Relaxed structures from a DFT study of interstitial F at the coincidence interface of C54 TiSi2(001) with Si-terminated 3C-SiC(111)

They can include metastable forms and reference structures, such as a clean host or a free molecule. Learned potentials proposed many of the starting structures, and made any amorphous part.

A periodic cell (C28FSi70Ti21), relaxed in r2SCAN with the first 23 atoms held:
120
Lattice="7.1153 4.1324 0 -7.1577 4.1324 0 -0.29 -1.2874 25.1803" pbc="T T T"
Si -1.06 2.913 21.237
Si 0.956 5.28 21.221
Si -0.024 -0.039 21.256
Si 2.013 2.316 21.264
Si -4.133 3.515 21.3
Si 4.022 4.667 21.301
Si -2.12 5.855 21.264
C 3.356 1.147 21.791
C 0.277 1.771 21.862
C -2.76 2.281 21.937
C -5.852 2.922 21.937
C 5.426 3.492 21.93
C 2.333 4.121 21.936
C -0.731 4.649 21.858
Ti -1.344 1.059 23.666
Si -1.376 4.418 23.725
Si 1.046 -0.406 23.824
Si 0.933 2.021 23.757
Si 5.71 2.688 23.832
Si -3.173 2.805 23.844
Si 2.775 3.618 23.831
Ti 0.907 5.341 23.764
Ti 3.352 1.139 23.972
Ti 0.051 4.495 0.596
Si 0.106 1.757 0.749
Si -2.33 3.001 0.718
Ti -4.614 4.471 0.721
Ti 4.731 4.514 0.711
Si 2.467 5.967 0.739
Si 0 7.236 0.773
Si 2.38 3.077 0.868
Si -2.281 5.925 0.869
Si -0.007 3.115 2.812
Si 0.056 5.874 2.829
Ti 0.053 0.365 2.872
Si -2.29 1.742 2.87
Si 2.44 1.729 2.882
Si -4.776 3.115 2.877
Si 4.768 3.143 2.881
Ti -2.353 4.466 2.86
Ti 2.393 4.53 2.882
Si -1.173 1.036 4.949
Ti 1.211 2.445 4.959
Ti -3.529 2.459 4.979
Si -5.888 3.815 4.999
Si 3.604 3.826 4.982
Si -1.115 3.868 4.951
Si -3.579 5.174 4.989
Si 1.172 5.194 5.005
Ti -1.174 6.556 4.965
Ti -1.203 2.459 6.996
Si 5.986 3.841 7.04
Si 1.223 1.044 7.079
Ti 3.605 2.438 7.103
Si -3.54 3.847 7.147
Si 1.157 3.824 7.088
Si -1.24 5.168 7.122
Si 3.503 5.21 7.059
Ti 1.141 6.58 7.175
Si -0.131 1.592 8.977
Si 2.403 3.214 9.125
Ti 4.686 4.461 9.107
Si -2.319 3.043 9.198
Ti 0.021 4.458 9.281
Si -2.332 5.945 9.294
Si 2.462 5.933 9.251
Si -0.17 7.378 9.339
Ti -4.763 4.524 9.356
Si 0.917 2.418 10.83
Si -2.52 1.551 11.218
Ti -2.225 4.431 11.279
Si 0.674 0.07 11.444
Si 3.19 2.016 11.44
Ti 2.391 4.439 11.441
Si -4.403 3.002 11.505
Si 0.203 5.744 11.502
Ti 5.387 3.275 11.716
F -0.933 3.167 12.394
Si 2.096 2.272 13.718
Si 4.089 4.709 13.664
Si 0.09 -0.053 13.757
Si -4.086 3.476 13.793
Si 0.961 5.29 13.779
Si -2.072 5.761 13.754
Si -0.997 2.911 14.018
C 5.449 3.468 14.264
C 2.372 4.084 14.3
C 0.369 1.722 14.384
C -2.703 2.305 14.412
C -3.762 5.237 14.445
C -5.779 2.887 14.452
C -0.692 4.668 14.491
Si 5.421 3.485 16.212
Si 2.359 4.081 16.231
Si 0.353 1.71 16.289
Si -2.74 2.3 16.295
Si -5.794 2.897 16.304
Si -0.71 4.686 16.335
Si -3.768 5.254 16.299
C 1.696 0.534 16.915
C -1.365 1.114 16.864
C -4.432 1.703 16.89
C 3.725 2.911 16.854
C 0.666 3.492 16.883
C -2.413 4.074 16.914
C -0.386 6.458 16.895
Si 1.688 0.544 18.791
Si -1.382 1.122 18.76
Si -4.433 1.713 18.775
Si 3.712 2.909 18.759
Si 0.647 3.487 18.763
Si -2.428 4.082 18.787
Si -0.4 6.463 18.77
C -0.016 -0.038 19.383
C 2.005 2.332 19.372
C -1.067 2.894 19.36
C -4.121 3.47 19.401
C 4.043 4.666 19.401
C 0.971 5.268 19.367
C -2.083 5.865 19.373

A periodic cell (C28FSi70Ti21), relaxed in r2SCAN with the first 23 atoms held:
120
Lattice="7.1153 4.1324 0 -7.1577 4.1324 0 -0.29 -1.2874 25.1803" pbc="T T T"
Si -1.06 2.913 21.237
Si 0.956 5.28 21.221
Si -0.024 -0.039 21.256
Si 2.013 2.316 21.264
Si -4.133 3.515 21.3
Si 4.022 4.667 21.301
Si -2.12 5.855 21.264
C 3.356 1.147 21.791
C 0.277 1.771 21.862
C -2.76 2.281 21.937
C -5.852 2.922 21.937
C 5.426 3.492 21.93
C 2.333 4.121 21.936
C -0.731 4.649 21.858
Ti -1.344 1.059 23.666
Si -1.376 4.418 23.725
Si 1.046 -0.406 23.824
Si 0.933 2.021 23.757
Si 5.71 2.688 23.832
Si -3.173 2.805 23.844
Si 2.775 3.618 23.831
Ti 0.907 5.341 23.764
Ti 3.352 1.139 23.972
Ti 0.096 4.523 0.598
Si 0.14 1.778 0.742
Si -2.287 3.027 0.723
Ti -4.575 4.49 0.714
Ti 4.769 4.535 0.714
Si 2.509 5.996 0.729
Si 0.04 7.261 0.771
Si 2.421 3.091 0.867
Si -2.244 5.943 0.864
Si 0.113 3.139 2.813
Si 0.163 5.899 2.812
Ti 0.162 0.395 2.867
Si 2.557 1.747 2.875
Si -2.177 1.767 2.869
Si -4.662 3.138 2.875
Si 4.885 3.163 2.878
Ti -2.237 4.488 2.864
Ti 2.516 4.551 2.863
Si 1.309 5.228 4.941
Si -1.038 1.086 4.966
Ti -3.398 2.48 4.982
Ti 1.353 2.471 4.962
Si -5.756 3.882 4.971
Si -0.986 3.868 4.954
Si 3.741 3.859 4.976
Si -3.427 5.217 4.987
Ti -1.034 6.605 4.953
Si 1.402 3.909 7.01
Si 6.191 3.903 7.046
Si -1.04 5.193 7.041
Ti 1.403 6.609 7.045
Si 1.373 1.078 7.118
Ti -0.978 2.484 7.071
Ti 3.784 2.485 7.091
Si -3.339 3.893 7.115
Si 3.767 5.216 7.096
Si 2.455 3.267 9.122
Si 0.108 7.2 9.068
Si 0.299 1.973 9.197
Si -2.156 3.124 9.222
Ti 4.993 4.54 9.228
Ti 0.233 4.62 9.169
Si -2.011 5.979 9.215
Si 2.665 5.989 9.182
Ti -4.542 4.59 9.298
Si 0.38 0.342 10.893
Si 3.525 2.345 10.945
Ti -2.119 4.53 11.333
Si -2.29 1.814 11.414
Si 0.187 3.458 11.368
Ti 2.529 4.659 11.363
Si 0.195 5.901 11.406
Si -4.333 3.113 11.454
Ti 5.439 3.464 11.98
F 1.991 1.803 12.408
Si -1.117 2.91 13.692
Si 3.979 4.718 13.737
Si 0.895 5.268 13.733
Si -0.034 -0.05 13.799
Si -4.174 3.478 13.793
Si -2.163 5.754 13.777
Si 1.962 2.256 13.978
C 5.34 3.468 14.324
C 2.278 4.065 14.348
C 0.239 1.723 14.408
C -2.797 2.319 14.421
C -5.863 2.885 14.42
C -0.76 4.647 14.422
C -3.841 5.233 14.49
Si 5.356 3.482 16.233
Si 0.248 1.715 16.296
Si -2.79 2.31 16.284
Si -5.858 2.894 16.286
Si 2.297 4.085 16.274
Si -0.762 4.66 16.288
Si -3.817 5.243 16.334
C 1.627 0.534 16.91
C -1.439 1.112 16.884
C -4.487 1.712 16.893
C 3.667 2.906 16.883
C 0.602 3.487 16.893
C -2.455 4.071 16.92
C -0.442 6.442 16.879
Si 1.648 0.542 18.787
Si -1.422 1.12 18.768
Si -4.467 1.717 18.775
Si 3.678 2.907 18.772
Si 0.609 3.486 18.767
Si -2.454 4.081 18.788
Si -0.432 6.454 18.758
C -0.049 -0.044 19.383
C 1.972 2.33 19.378
C -1.097 2.892 19.37
C -4.149 3.474 19.402
C 4.01 4.666 19.41
C 0.943 5.268 19.37
C -2.108 5.863 19.378

A periodic cell (C28FSi70Ti21), relaxed in r2SCAN with the first 23 atoms held:
120
Lattice="7.1153 4.1324 0 -7.1577 4.1324 0 -0.29 -1.2874 25.1803" pbc="T T T"
Si -1.06 2.913 21.237
Si 0.956 5.28 21.221
Si -0.024 -0.039 21.256
Si 2.013 2.316 21.264
Si -4.133 3.515 21.3
Si 4.022 4.667 21.301
Si -2.12 5.855 21.264
C 3.356 1.147 21.791
C 0.277 1.771 21.862
C -2.76 2.281 21.937
C -5.852 2.922 21.937
C 5.426 3.492 21.93
C 2.333 4.121 21.936
C -0.731 4.649 21.858
Ti -1.344 1.059 23.666
Si -1.376 4.418 23.725
Si 1.046 -0.406 23.824
Si 0.933 2.021 23.757
Si 5.71 2.688 23.832
Si -3.173 2.805 23.844
Si 2.775 3.618 23.831
Ti 0.907 5.341 23.764
Ti 3.352 1.139 23.972
Ti 0.058 4.494 0.599
Si -2.322 2.997 0.72
Ti -4.607 4.468 0.723
Ti 4.74 4.511 0.715
Si 2.474 5.963 0.739
Si 0.115 1.754 0.75
Si 0.006 7.234 0.775
Si 2.39 3.074 0.871
Si -2.274 5.924 0.87
Si 0.021 3.112 2.815
Si 0.086 5.868 2.832
Ti 0.083 0.358 2.876
Si -2.254 1.737 2.878
Si 2.47 1.722 2.886
Si -4.734 3.104 2.879
Si 4.8 3.136 2.888
Ti -2.323 4.462 2.864
Ti 2.428 4.523 2.886
Si -1.081 3.866 4.95
Si -1.135 1.013 4.965
Ti -3.489 2.441 4.994
Ti 1.247 2.433 4.962
Si -5.852 3.787 4.981
Si 3.643 3.813 4.998
Si -3.536 5.176 4.995
Si 1.202 5.18 5.001
Ti -1.137 6.559 4.979
Si 1.274 0.979 7.041
Ti -1.178 2.457 6.988
Ti 3.624 2.436 7.13
Si -3.509 3.843 7.133
Si 1.284 3.83 7.075
Si 6.051 3.816 7.099
Si -1.223 5.179 7.12
Si 3.588 5.164 7.096
Ti 1.21 6.553 7.174
Si 0.203 2.01 8.865
Si -2.316 3.054 9.183
Ti 0.085 4.499 9.211
Ti 4.864 4.501 9.183
Si 2.448 3.119 9.324
Ti -4.738 4.475 9.347
Si 2.504 5.839 9.254
Si -2.348 5.92 9.308
Si -0.078 7.108 9.376
Si 0.195 0.796 10.699
Si -2.39 1.645 11.329
Ti -2.283 4.377 11.34
Si 2.909 1.918 11.406
Si 0.027 3.112 11.395
Si -4.376 2.916 11.474
Ti 2.407 4.442 11.541
Si 0.058 5.576 11.457
Ti 5.226 3.185 11.593
F 0.178 -0.132 12.409
Si 2.054 2.278 13.685
Si -1.038 2.958 13.707
Si 4.083 4.72 13.692
Si -2.108 5.756 13.731
Si -4.114 3.477 13.78
Si 0.923 5.304 13.768
Si 0.021 -0.044 14.066
C 5.409 3.469 14.324
C 2.344 4.1 14.273
C 0.327 1.745 14.368
C -2.724 2.322 14.391
C -0.715 4.674 14.445
C -3.795 5.247 14.436
C -5.8 2.895 14.479
Si 2.34 4.093 16.22
Si 0.322 1.746 16.278
Si -2.74 2.316 16.267
Si -5.798 2.892 16.334
Si 5.384 3.482 16.259
Si -0.731 4.678 16.296
Si -3.792 5.258 16.289
C 1.671 0.547 16.911
C -1.383 1.127 16.866
C -4.434 1.706 16.889
C 3.692 2.913 16.865
C 0.649 3.508 16.875
C -2.428 4.083 16.902
C -0.402 6.451 16.898
Si 1.675 0.551 18.788
Si -1.391 1.131 18.76
Si -4.436 1.715 18.774
Si 3.695 2.911 18.764
Si 0.636 3.495 18.758
Si -2.437 4.087 18.777
Si -0.41 6.46 18.77
C -0.027 -0.037 19.382
C 1.991 2.337 19.375
C -1.076 2.901 19.36
C -4.13 3.475 19.397
C 4.036 4.668 19.404
C 0.966 5.272 19.368
C -2.094 5.868 19.373

A periodic cell (C28FSi70Ti21), relaxed in r2SCAN with the first 23 atoms held:
120
Lattice="7.1153 4.1324 0 -7.1577 4.1324 0 -0.29 -1.2874 25.1803" pbc="T T T"
Si -1.06 2.913 21.237
Si 0.956 5.28 21.221
Si -0.024 -0.039 21.256
Si 2.013 2.316 21.264
Si -4.133 3.515 21.3
Si 4.022 4.667 21.301
Si -2.12 5.855 21.264
C 3.356 1.147 21.791
C 0.277 1.771 21.862
C -2.76 2.281 21.937
C -5.852 2.922 21.937
C 5.426 3.492 21.93
C 2.333 4.121 21.936
C -0.731 4.649 21.858
Ti -1.344 1.059 23.666
Si -1.376 4.418 23.725
Si 1.046 -0.406 23.824
Si 0.933 2.021 23.757
Si 5.71 2.688 23.832
Si -3.173 2.805 23.844
Si 2.775 3.618 23.831
Ti 0.907 5.341 23.764
Ti 3.352 1.139 23.972
Ti 0.071 4.484 0.619
Si -2.313 2.993 0.739
Ti -4.6 4.456 0.736
Ti 4.754 4.499 0.738
Si 0.13 1.742 0.77
Si 2.489 5.956 0.753
Si 0.016 7.223 0.796
Si 2.402 3.058 0.889
Si -2.261 5.909 0.888
Ti 0.136 0.343 2.913
Si -2.197 1.722 2.911
Si 2.526 1.704 2.914
Si -4.687 3.087 2.913
Si 0.077 3.09 2.851
Si 4.856 3.114 2.92
Ti -2.265 4.443 2.902
Ti 2.484 4.504 2.912
Si 0.139 5.853 2.859
Si -1.088 0.982 5.024
Ti -3.435 2.405 5.034
Ti 1.305 2.39 5.013
Si -5.788 3.771 5.03
Si -1.025 3.808 5.01
Si 3.704 3.777 5.038
Si -3.48 5.141 5.042
Si 1.262 5.15 5.03
Ti -1.078 6.525 5.019
Si 1.345 0.951 7.138
Ti -1.04 2.391 7.105
Si 1.359 3.803 7.102
Si -1.106 5.116 7.142
Si 3.687 5.13 7.139
Ti 3.732 2.391 7.192
Si -3.387 3.798 7.175
Si 6.151 3.786 7.16
Ti 1.316 6.518 7.199
Si 0.298 1.862 9.127
Si -2.232 2.984 9.242
Ti 4.876 4.415 9.249
Si 2.419 3.097 9.292
Ti 0.165 4.464 9.263
Si 2.561 5.766 9.295
Ti -4.579 4.458 9.36
Si -2.109 5.899 9.37
Si 0.075 7.167 9.425
Si -0.037 0.715 11.121
Si 3.347 2.115 11.241
Si -2.391 1.588 11.403
Si 0.045 3.151 11.408
Ti -2.241 4.307 11.392
Si -4.323 2.827 11.488
Si 0.111 5.691 11.478
Ti 2.378 4.374 11.647
F 1.447 0.578 11.932
Ti 5.415 3.322 11.9
Si 1.995 2.394 13.663
Si -1.089 3.004 13.703
Si 4.045 4.763 13.731
Si -0.059 -0.015 13.769
Si -4.141 3.485 13.768
Si 0.887 5.347 13.773
Si -2.144 5.75 13.755
C 0.282 1.777 14.302
C 5.347 3.474 14.299
C 2.311 4.164 14.293
C -2.755 2.357 14.411
C -5.859 2.957 14.392
C -3.865 5.286 14.366
C -0.739 4.703 14.46
Si 0.287 1.755 16.223
Si 5.37 3.504 16.221
Si 2.312 4.123 16.224
Si -2.77 2.34 16.273
Si -5.845 2.939 16.27
Si -0.752 4.7 16.302
Si -3.834 5.291 16.252
C -1.408 1.143 16.847
C 3.671 2.936 16.843
C 1.639 0.573 16.879
C -4.476 1.745 16.869
C 0.623 3.517 16.861
C -2.462 4.115 16.886
C -0.425 6.479 16.879
Si -1.406 1.141 18.746
Si 0.62 3.501 18.747
Si 1.657 0.565 18.768
Si -4.46 1.736 18.76
Si 3.682 2.924 18.75
Si -2.457 4.106 18.767
Si -0.422 6.476 18.757
C -0.039 -0.024 19.377
C 1.98 2.346 19.368
C -1.092 2.912 19.352
C -4.146 3.49 19.39
C 4.019 4.682 19.392
C 0.95 5.281 19.362
C -2.105 5.882 19.368

A periodic cell (C28FSi70Ti21), relaxed in r2SCAN with the first 23 atoms held:
120
Lattice="7.1153 4.1324 0 -7.1577 4.1324 0 -0.29 -1.2874 25.1803" pbc="T T T"
Si -1.06 2.913 21.237
Si 0.956 5.28 21.221
Si -0.024 -0.039 21.256
Si 2.013 2.316 21.264
Si -4.133 3.515 21.3
Si 4.022 4.667 21.301
Si -2.12 5.855 21.264
C 3.356 1.147 21.791
C 0.277 1.771 21.862
C -2.76 2.281 21.937
C -5.852 2.922 21.937
C 5.426 3.492 21.93
C 2.333 4.121 21.936
C -0.731 4.649 21.858
Ti -1.344 1.059 23.666
Si -1.376 4.418 23.725
Si 1.046 -0.406 23.824
Si 0.933 2.021 23.757
Si 5.71 2.688 23.832
Si -3.173 2.805 23.844
Si 2.775 3.618 23.831
Ti 0.907 5.341 23.764
Ti 3.352 1.139 23.972
Ti 0.048 4.485 0.608
Si -2.334 2.993 0.729
Ti -4.617 4.461 0.732
Ti 4.732 4.504 0.725
Si 2.466 5.956 0.749
Si 0.107 1.748 0.762
Si -0.004 7.224 0.785
Si 2.38 3.067 0.88
Si -2.282 5.915 0.882
Si -0.002 3.103 2.832
Ti 0.062 0.349 2.893
Si -2.281 1.731 2.892
Si 2.45 1.715 2.904
Si -4.763 3.097 2.897
Si 4.777 3.127 2.905
Ti -2.346 4.454 2.886
Ti 2.405 4.514 2.904
Si 0.069 5.861 2.85
Si -1.163 1.014 4.979
Ti -3.522 2.427 5.015
Ti 1.217 2.419 4.985
Si -5.881 3.78 5.018
Si -1.11 3.84 4.985
Si 3.614 3.794 5.024
Si -3.572 5.159 5.031
Si 1.169 5.159 5.034
Ti -1.168 6.534 4.996
Ti -1.186 2.426 7.041
Si 1.222 0.986 7.086
Si 1.219 3.788 7.132
Si 5.973 3.828 7.082
Si -1.244 5.144 7.149
Si 3.515 5.157 7.11
Ti 3.592 2.422 7.183
Si -3.541 3.813 7.174
Ti 1.15 6.538 7.213
Si 0.054 1.7 9.02
Si -2.372 2.987 9.224
Ti 4.706 4.445 9.191
Ti 0.008 4.419 9.279
Si 2.437 5.812 9.308
Si -2.31 5.91 9.347
Si -0.169 7.392 9.327
Si 2.254 3.008 9.36
Ti -4.741 4.433 9.357
Si -2.452 1.557 11.35
Si 3.149 1.979 11.354
Si -6.494 3.931 11.448
Ti -2.194 4.334 11.37
Si -4.368 2.948 11.519
Si 0.111 3.309 11.505
Si 0.134 5.681 11.535
F 0.332 1.591 11.555
Ti 2.39 4.386 11.632
Ti 5.37 3.238 11.75
Si 2.077 2.331 13.682
Si -1.011 2.971 13.737
Si 4.11 4.744 13.701
Si -2.089 5.742 13.75
Si 0.064 -0.061 13.775
Si -4.094 3.489 13.794
Si 0.946 5.306 13.81
C 0.351 1.738 14.319
C 5.431 3.462 14.265
C 2.381 4.123 14.291
C -2.698 2.34 14.398
C -3.79 5.263 14.419
C -5.786 2.902 14.454
C -0.696 4.678 14.473
Si 0.335 1.731 16.235
Si 5.413 3.486 16.215
Si 2.358 4.1 16.226
Si -2.728 2.321 16.27
Si -5.799 2.908 16.306
Si -0.718 4.681 16.312
Si -3.785 5.269 16.282
C -1.368 1.124 16.846
C 3.715 2.921 16.85
C 1.681 0.552 16.898
C -4.429 1.719 16.882
C 0.662 3.499 16.864
C -2.422 4.09 16.902
C -0.392 6.46 16.889
Si -1.383 1.129 18.747
Si 0.644 3.491 18.75
Si 1.68 0.554 18.779
Si -4.433 1.721 18.768
Si 3.707 2.915 18.756
Si -2.433 4.09 18.776
Si -0.403 6.465 18.764
C -0.02 -0.034 19.38
C 2.001 2.338 19.37
C -1.071 2.901 19.355
C -4.126 3.479 19.396
C 4.042 4.672 19.398
C 0.97 5.272 19.363
C -2.086 5.871 19.372

A periodic cell (C28FSi70Ti21), relaxed in r2SCAN with the first 23 atoms held:
120
Lattice="7.1153 4.1324 0 -7.1577 4.1324 0 -0.29 -1.2874 25.1803" pbc="T T T"
Si -1.06 2.913 21.237
Si 0.956 5.28 21.221
Si -0.024 -0.039 21.256
Si 2.013 2.316 21.264
Si -4.133 3.515 21.3
Si 4.022 4.667 21.301
Si -2.12 5.855 21.264
C 3.356 1.147 21.791
C 0.277 1.771 21.862
C -2.76 2.281 21.937
C -5.852 2.922 21.937
C 5.426 3.492 21.93
C 2.333 4.121 21.936
C -0.731 4.649 21.858
Ti -1.344 1.059 23.666
Si -1.376 4.418 23.725
Si 1.046 -0.406 23.824
Si 0.933 2.021 23.757
Si 5.71 2.688 23.832
Si -3.173 2.805 23.844
Si 2.775 3.618 23.831
Ti 0.907 5.341 23.764
Ti 3.352 1.139 23.972
Ti 0.051 4.483 0.603
Si -2.331 2.991 0.724
Ti -4.614 4.458 0.724
Ti 4.734 4.502 0.72
Si 2.468 5.956 0.741
Si 0.11 1.746 0.756
Si 0.001 7.225 0.78
Si 2.382 3.062 0.872
Si -2.28 5.911 0.876
Si 0.007 3.099 2.826
Si 0.073 5.856 2.839
Ti 0.069 0.35 2.885
Si -2.265 1.727 2.886
Si 2.461 1.707 2.89
Si -4.751 3.094 2.88
Si 4.797 3.124 2.893
Ti -2.33 4.448 2.877
Ti 2.415 4.51 2.886
Si -1.157 1.006 4.984
Ti -3.511 2.422 4.993
Ti 1.23 2.407 4.973
Si -5.859 3.791 4.984
Si -1.101 3.832 4.983
Si 3.617 3.767 4.985
Si -3.551 5.151 5.008
Si 1.189 5.151 5.002
Ti -1.15 6.536 4.99
Si 3.665 5.129 7.042
Si 1.204 0.977 7.082
Ti -1.155 2.421 7.061
Ti 3.611 2.41 7.146
Si -3.534 3.805 7.142
Si 1.239 3.787 7.083
Si 6.036 3.803 7.112
Si -1.242 5.151 7.134
Ti 1.175 6.543 7.128
Si 2.428 5.569 9.03
Si 0.131 1.852 9.078
Si -2.354 3.03 9.204
Ti 0.028 4.459 9.235
Ti 4.814 4.458 9.207
Si 2.332 3.048 9.286
Ti -4.762 4.519 9.305
Si -2.32 5.913 9.349
Si -0.12 7.16 9.348
Si -4.54 2.708 10.938
Si 0.335 0.602 11.079
Si -2.437 1.611 11.378
Si 3.014 2.054 11.379
Si 0.021 3.135 11.385
Ti -2.328 4.33 11.362
Ti 2.346 4.462 11.461
Si 0.093 5.684 11.492
Ti 5.375 3.288 11.757
F -4.155 3.784 12.517
Si 0.008 -0.04 13.688
Si 2.067 2.294 13.674
Si -1.032 2.985 13.678
Si 4.068 4.731 13.689
Si -2.086 5.736 13.743
Si 0.944 5.291 13.764
Si -4.112 3.515 14.141
C 0.323 1.736 14.294
C 5.402 3.47 14.267
C 2.357 4.099 14.289
C -2.718 2.339 14.414
C -5.823 2.915 14.419
C -0.687 4.679 14.461
C -3.777 5.284 14.51
Si 0.325 1.732 16.219
Si 5.402 3.494 16.206
Si 2.345 4.098 16.224
Si -2.722 2.315 16.3
Si -5.835 2.914 16.307
Si -0.715 4.678 16.301
Si -3.775 5.302 16.345
C 1.672 0.557 16.898
C -1.369 1.123 16.85
C -4.445 1.726 16.873
C 3.712 2.945 16.877
C 0.655 3.495 16.862
C -2.416 4.093 16.917
C -0.408 6.461 16.885
Si 0.64 3.49 18.749
Si 1.673 0.557 18.782
Si -1.384 1.13 18.753
Si -4.442 1.725 18.767
Si 3.705 2.927 18.77
Si -2.431 4.091 18.788
Si -0.409 6.466 18.764
C -0.024 -0.035 19.38
C 1.998 2.34 19.371
C -1.071 2.9 19.358
C -4.13 3.482 19.393
C 4.038 4.681 19.4
C 0.965 5.272 19.36
C -2.089 5.874 19.374

A slab (C28FSi70Ti21), relaxed in r2SCAN with the first 23 atoms held:
120
Lattice="7.1153 4.1324 0 -7.1577 4.1324 0 0 0 36.32" pbc="T T F"
Si 2.013 2.316 14.02
Si -1.06 2.913 13.993
Si 0.956 5.28 13.977
Si -2.12 5.855 14.02
Si -0.066 8.226 14.012
Si -4.133 3.515 14.056
Si 4.022 4.667 14.057
C -3.802 5.279 14.547
C 0.277 1.771 14.618
C -0.731 4.649 14.614
C -2.76 2.281 14.693
C 5.426 3.492 14.686
C 2.333 4.121 14.692
C 1.263 7.054 14.693
Ti -1.344 1.059 16.422
Si 0.933 2.021 16.514
Si -1.376 4.418 16.481
Ti 0.907 5.341 16.52
Si -3.173 2.805 16.6
Si 2.775 3.618 16.587
Si -6.112 3.726 16.58
Si -1.448 6.82 16.588
Ti -3.806 5.271 16.728
F -1.045 2.908 4.915
Si 2.005 2.321 6.503
Si -1.054 2.909 6.515
Si -4.114 3.5 6.501
Si 4.038 4.676 6.499
Si 0.97 5.276 6.504
Si -2.092 5.854 6.499
Si -0.064 8.227 6.504
C 0.295 1.741 7.105
C -2.739 2.322 7.098
C 5.397 3.492 7.101
C 2.334 4.095 7.1
C -0.731 4.664 7.1
C -3.793 5.272 7.105
C 1.3 7.047 7.106
Si 0.305 1.728 9.003
Si -2.756 2.318 8.998
Si 5.393 3.498 8.996
Si 2.331 4.09 8.997
Si -0.733 4.682 8.998
Si -3.792 5.273 9
Si 1.301 7.044 9
C -1.395 1.134 9.619
C 3.695 2.912 9.619
C 0.629 3.503 9.616
C -2.433 4.092 9.62
C -5.488 4.682 9.622
C 2.665 5.858 9.618
C -0.397 6.451 9.612
Si -1.398 1.134 11.507
Si 3.694 2.909 11.511
Si 0.625 3.494 11.501
Si -2.439 4.093 11.512
Si -5.485 4.684 11.517
Si 2.672 5.859 11.511
Si -0.405 6.459 11.5
C 1.986 2.336 12.121
C -1.083 2.905 12.113
C -4.131 3.482 12.143
C 0.965 5.273 12.117
C -2.089 5.87 12.121
C -0.07 8.228 12.125
C 4.029 4.672 12.152
Ti -0.23 3.203 18.558
Si -0.165 0.467 18.717
Si -2.611 1.713 18.68
Ti -4.899 3.178 18.683
Ti 4.455 3.221 18.679
Si 2.184 4.675 18.694
Si -0.289 5.941 18.739
Si 2.101 1.777 18.828
Si -2.561 4.631 18.83
Si -0.264 1.815 20.803
Ti -2.6 3.167 20.85
Si -0.193 4.581 20.808
Ti 2.148 3.232 20.854
Si -4.97 4.565 20.863
Si 4.581 4.584 20.863
Si 2.09 5.944 20.858
Si -2.636 5.97 20.866
Ti -0.246 7.336 20.861
Ti 0.969 1.139 22.968
Si -1.363 2.541 22.978
Si 3.364 2.523 22.975
Si -3.822 3.868 22.986
Si 0.917 3.87 22.978
Si 5.688 3.87 22.978
Ti -1.417 5.256 22.973
Ti 3.334 5.271 22.991
Si 0.988 6.66 22.976
Ti -1.407 1.126 25.099
Si -3.754 2.537 25.136
Si 0.979 2.548 25.098
Si -6.2 3.854 25.095
Si -1.467 3.858 25.127
Si 3.318 3.867 25.092
Ti -3.788 5.274 25.107
Ti 0.938 5.271 25.116
Si -1.384 6.649 25.115
Si -0.078 0.599 27.163
Si 2.103 1.796 27.226
Ti 4.486 3.133 27.209
Si 2.123 4.553 27.215
Si -2.598 1.73 27.265
Ti -4.97 3.205 27.317
Ti -0.241 3.207 27.299
Si -2.606 4.584 27.294
Si -0.328 5.883 27.257
Si 0.169 7.461 29.084
Si -4.216 4.895 29.258
Si 2.445 5.722 29.261
Ti -2.443 3.017 29.393
Ti 2.239 3.196 29.378
Ti -1.845 5.94 29.422
Si -0.097 1.802 29.497
Si 4.68 4.486 29.456
Si -0.057 4.171 29.825
